Relaxed structures: Pm-3m TmIn3(111) on P63mc GaN(0001)A

1 cell of TmIn3(111) on 4 of GaN(0001)A, with [1-10] along [11-20]; the film is strained by −1.2% and −1.2% in the plane and +0.9% along its normal. The learned potential PET-MAD placed the film on the substrate, for up to three pairs of terminations. DFT then relaxed up to 6 Å on each side of the interface, with the rest of the substrate held and the rest of the film rigid, and the same atoms of each slab alone.

The interface (36 Ga, 15 In, 36 N and 5 Tm atoms), relaxed in r2SCAN+rVV10:
92
Lattice="6.3647 0 0 -3.1824 5.512 0 0 0 50.4" pbc="T T F"
Ga 3.207 3.675 6.843
N 3.183 3.672 8.775
N 1.587 0.918 8.922
N 4.774 0.918 8.921
N -0.002 3.671 8.923
Ga -0.001 1.836 9.315
Ga 3.182 1.805 9.367
Ga -1.565 4.608 9.368
Ga 1.565 4.607 9.365
N 0.001 1.837 11.38
N 3.183 1.847 11.376
N -1.599 4.588 11.376
N 1.6 4.588 11.375
Ga 1.589 0.92 11.948
Ga 4.778 0.92 11.947
Ga 0.001 3.671 11.948
Ga 3.183 3.675 11.972
N 1.591 0.919 13.931
N 4.774 0.919 13.931
N 0 3.675 13.931
N 3.182 3.675 13.931
Ga 0 1.837 14.57
Ga 3.182 1.837 14.57
Ga -1.591 4.593 14.57
Ga 1.591 4.593 14.57
N 0 1.837 16.523
N 3.182 1.837 16.523
N -1.591 4.593 16.523
N 1.591 4.593 16.523
Ga 1.591 0.919 17.162
Ga 4.774 0.919 17.162
Ga 0 3.675 17.162
Ga 3.182 3.675 17.162
N 1.591 0.919 19.114
N 4.774 0.919 19.114
N 0 3.675 19.114
N 3.182 3.675 19.114
Ga 0 1.837 19.753
Ga 3.182 1.837 19.753
Ga -1.591 4.593 19.753
Ga 1.591 4.593 19.753
N 0 1.837 21.706
N 3.182 1.837 21.706
N -1.591 4.593 21.706
N 1.591 4.593 21.706
Ga 1.591 0.919 22.345
Ga 4.774 0.919 22.345
Ga 0 3.675 22.345
Ga 3.182 3.675 22.345
N 1.591 0.919 24.297
N 4.774 0.919 24.297
N 0 3.675 24.297
N 3.182 3.675 24.297
Ga 0 1.837 24.936
Ga 3.182 1.837 24.936
Ga -1.591 4.593 24.936
Ga 1.591 4.593 24.936
N -0.002 1.839 26.892
N 3.185 1.839 26.892
N -1.591 4.59 26.892
N 1.592 4.593 26.888
Ga 1.592 0.918 27.495
Ga 4.774 0.912 27.525
Ga 0.006 3.678 27.525
Ga 3.178 3.678 27.526
N 1.593 0.918 29.449
N 4.774 0.927 29.474
N -0.008 3.67 29.474
N 3.191 3.67 29.475
Ga 0.002 1.836 30.09
Ga 3.183 1.837 30.099
Ga -1.591 4.593 30.099
Tm 1.592 4.593 30.622
In 3.2 1.845 32.812
In -0.059 1.871 32.811
In -1.589 4.573 32.812
In 1.587 2.785 35.28
In 0.024 5.497 35.294
In 3.154 5.499 35.279
Tm 4.768 2.758 35.467
Tm 1.568 0.93 38.029
In 4.751 0.932 38.031
In -0.025 3.687 38.031
In 3.16 3.685 38.028
Tm 1.569 4.603 40.641
In -0.007 1.838 40.733
In 3.137 1.837 40.734
In -1.617 4.63 40.737
Tm 4.748 2.769 43.294
In 3.15 0.017 43.518
In 6.349 0.018 43.52
In 1.57 2.748 43.518

The strained slab of Pm-3m TmIn3(111) alone (15 In and 5 Tm atoms), relaxed in r2SCAN+rVV10:
20
Lattice="6.3647 0 0 -3.1824 5.512 0 0 0 24" pbc="T T F"
In 0 1.833 6.532
In 3.166 1.809 6.521
In -1.578 4.616 6.521
Tm 1.597 4.587 6.856
In 0.043 0.001 9.318
In 3.165 0.007 9.336
In 1.609 2.714 9.318
Tm -1.578 2.746 9.408
Tm 1.594 0.915 12.003
In 4.776 0.917 12.005
In 0.001 3.672 12.005
In 3.186 3.669 12.002
Tm 1.595 4.588 14.615
In 0.019 1.823 14.707
In 3.163 1.822 14.708
In -1.591 4.615 14.711
Tm 4.774 2.753 17.268
In 0.01 0.003 17.494
In 3.175 0.002 17.492
In 1.596 2.733 17.492

The interface (36 Ga, 15 In, 36 N and 5 Tm atoms), relaxed in r2SCAN+rVV10:
92
Lattice="6.3647 0 0 -3.1824 5.512 0 0 0 50.4" pbc="T T F"
N 1.593 0.886 7.697
N -0.026 3.689 7.698
N 3.21 3.69 7.697
Ga -1.589 4.594 8.241
Ga 0.217 1.96 8.304
Ga 2.969 1.961 8.303
Ga 1.592 4.343 8.304
N -0.011 1.831 10.237
N 3.195 1.831 10.236
N 1.592 4.606 10.236
N -1.59 4.594 10.261
Ga 1.593 0.893 10.872
Ga 4.774 0.918 10.87
Ga -0.022 3.688 10.871
Ga 3.207 3.688 10.871
N 1.591 0.919 12.82
N 4.774 0.919 12.82
N 0 3.675 12.82
N 3.182 3.675 12.82
Ga 0 1.837 13.459
Ga 3.182 1.837 13.459
Ga -1.591 4.593 13.459
Ga 1.591 4.593 13.459
N 0 1.837 15.411
N 3.182 1.837 15.411
N -1.591 4.593 15.411
N 1.591 4.593 15.411
Ga 1.591 0.919 16.05
Ga 4.774 0.919 16.05
Ga 0 3.675 16.05
Ga 3.182 3.675 16.05
N 1.591 0.919 18.003
N 4.774 0.919 18.003
N 0 3.675 18.003
N 3.182 3.675 18.003
Ga 0 1.837 18.642
Ga 3.182 1.837 18.642
Ga -1.591 4.593 18.642
Ga 1.591 4.593 18.642
N 0 1.837 20.594
N 3.182 1.837 20.594
N -1.591 4.593 20.594
N 1.591 4.593 20.594
Ga 1.591 0.919 21.233
Ga 4.774 0.919 21.233
Ga 0 3.675 21.233
Ga 3.182 3.675 21.233
N 1.591 0.919 23.185
N 4.774 0.919 23.185
N 0 3.675 23.185
N 3.182 3.675 23.185
Ga 0 1.837 23.824
Ga 3.182 1.837 23.824
Ga -1.591 4.593 23.824
Ga 1.591 4.593 23.824
N -0.001 1.828 25.778
N 3.182 1.866 25.778
N -1.586 4.596 25.781
N 1.585 4.595 25.781
Ga 1.606 0.923 26.397
Ga 4.756 0.922 26.398
Ga -0.001 3.665 26.409
Ga 3.182 3.703 26.429
N 1.628 0.919 28.341
N 4.732 0.916 28.343
N -0.001 3.627 28.365
N 3.183 3.737 28.418
Ga -0.003 1.77 28.949
Ga 3.181 1.877 29.035
Ga -1.537 4.609 29.056
Ga 1.537 4.606 29.059
N -0.004 1.347 30.807
In -0.007 4.949 31.579
In 1.73 2.226 31.776
In 4.654 2.243 31.801
Tm 3.188 5.022 31.889
Tm 3.173 1.06 34.458
In -1.581 3.847 34.509
In 1.559 3.835 34.48
In -0.009 1.075 34.561
In 1.599 0.149 37.152
In 4.778 0.151 37.155
Tm 0.006 2.906 37.153
In 3.187 2.905 37.155
Tm 3.191 4.743 39.765
In 1.574 1.997 39.861
In 4.797 1.996 39.856
In 0.005 4.718 39.858
Tm 3.187 1.067 42.418
In 0.004 1.078 42.644
In -1.567 3.816 42.642
In 1.588 3.819 42.642
